Relaxed structures from a DFT study of an adlayer of NO on Si-terminated TaSi2(10-12)

They can include metastable forms and reference structures, such as a clean host or a free molecule. Learned potentials proposed many of the starting structures, and made any amorphous part.

A slab (N16O16Si60Ta27), relaxed in rev-vdW-DF2 with the first 45 atoms held:
119
Lattice="14.3049 0 0 -4.6427 10.6756 0 0 0 25" pbc="T T F"
Si 10.787 1.638 6
Si 6.519 2.264 6.038
Si -0.298 5.197 6
Si 9.74 5.822 6.038
Si 2.923 8.755 6
Si -1.344 9.381 6.038
Si 13.721 0.529 6.488
Si 2.636 4.087 6.488
Si 5.857 7.646 6.488
Ta 8.317 0.564 6.88
Si 4.068 1.101 6.86
Ta 11.538 4.123 6.88
Si 7.289 4.66 6.86
Ta 0.454 7.681 6.88
Si 10.509 8.218 6.86
Ta 0.257 3.004 7.31
Ta 3.478 6.563 7.31
Ta 6.698 10.121 7.31
Ta 1.67 0.107 7.74
Ta 4.891 3.665 7.74
Ta 8.112 7.224 7.74
Si 9.069 3.049 7.759
Si -2.015 6.607 7.759
Si 1.205 10.166 7.759
Si 12.182 1.921 8.132
Si 1.098 5.48 8.132
Si 4.319 9.038 8.132
Si 6.761 2.045 8.581
Si 2.493 2.671 8.62
Si 9.981 5.604 8.581
Si 5.714 6.229 8.62
Si -1.103 9.162 8.581
Si 8.935 9.788 8.62
Si 9.695 0.936 9.069
Si -1.389 4.494 9.069
Si 1.831 8.053 9.069
Si 0.042 1.508 9.442
Si 3.263 5.067 9.442
Si 6.483 8.625 9.442
Ta 4.291 0.971 9.461
Ta 7.512 4.53 9.461
Ta 10.733 8.088 9.461
Ta 10.536 3.411 9.891
Ta -0.548 6.97 9.891
Ta 2.672 10.528 9.891
Ta 11.947 0.501 10.33
Si 5.004 3.42 10.337
Ta 0.837 4.043 10.29
Si -2.865 10.572 10.309
Si 8.238 6.984 10.362
Ta 4.073 7.631 10.351
Si 11.395 5.898 10.628
Si 0.275 9.448 10.617
Si 8.167 2.361 10.72
Si 1.716 6.584 11.101
Si 4.951 10.16 11.117
Si 2.732 2.44 11.199
Si 12.786 3.013 11.17
Si 5.947 5.946 11.186
Si 9.164 9.588 11.24
Si 5.769 1.278 11.636
Si -2.195 8.456 11.65
Si 9.018 4.921 11.688
Si 10.405 1.97 12.003
Si -0.726 5.432 12.043
Ta 6.711 8.467 12.044
Si 2.444 9.001 11.997
Ta 0.268 1.339 12.08
Ta 3.47 4.909 12.063
Ta 3.304 0.217 12.369
Ta 9.762 7.402 12.487
Ta 6.313 3.708 12.622
Si 1.276 4.038 12.772
Ta 8.097 0.975 12.933
Ta 11.305 4.576 12.857
Si 4.427 7.764 12.939
Ta 0.119 8.151 12.866
Si 12.321 0.75 13.284
N 8.012 4.739 13.298
Si -3.566 9.767 13.374
Si 7.009 6.262 13.459
N 0.456 2.839 13.688
N 0.05 6.042 13.717
Si 1.84 6.432 13.678
N 3.704 6.376 13.675
Si -2.146 6.954 13.745
N 3.301 9.499 13.672
N 7.019 9.842 13.655
Si 5.174 10.024 13.744
Si 1.067 10.45 13.823
Si 3.928 3.147 13.892
N 3.824 1.382 13.974
Si 9.628 2.866 14.067
Si -1.307 3.164 14.207
N 9.095 7.483 14.302
N 5.703 3.586 14.419
O 8.608 4.181 14.516
N -2.832 8.419 14.628
N 11.999 1.783 14.708
N 11.029 5.005 14.733
N -0.049 8.667 14.733
N 7.886 1.555 14.752
O -0.906 6.202 14.795
O 2.363 9.686 14.768
O 4.853 0.827 14.851
O 2.868 6.311 14.996
O 6.197 9.671 15.017
O 10.659 2.166 15.222
O 0.088 3.102 15.167
N 6.49 5.934 15.31
O 4.721 3.599 15.372
O 8.834 7.632 15.457
N -3.937 10.478 15.611
O 5.622 6.533 15.841
O -3.125 8.475 15.842
O 7.678 1.837 15.886
O 10.888 5.23 15.883
O -0.178 8.897 15.884
O 14.003 0.013 16.11
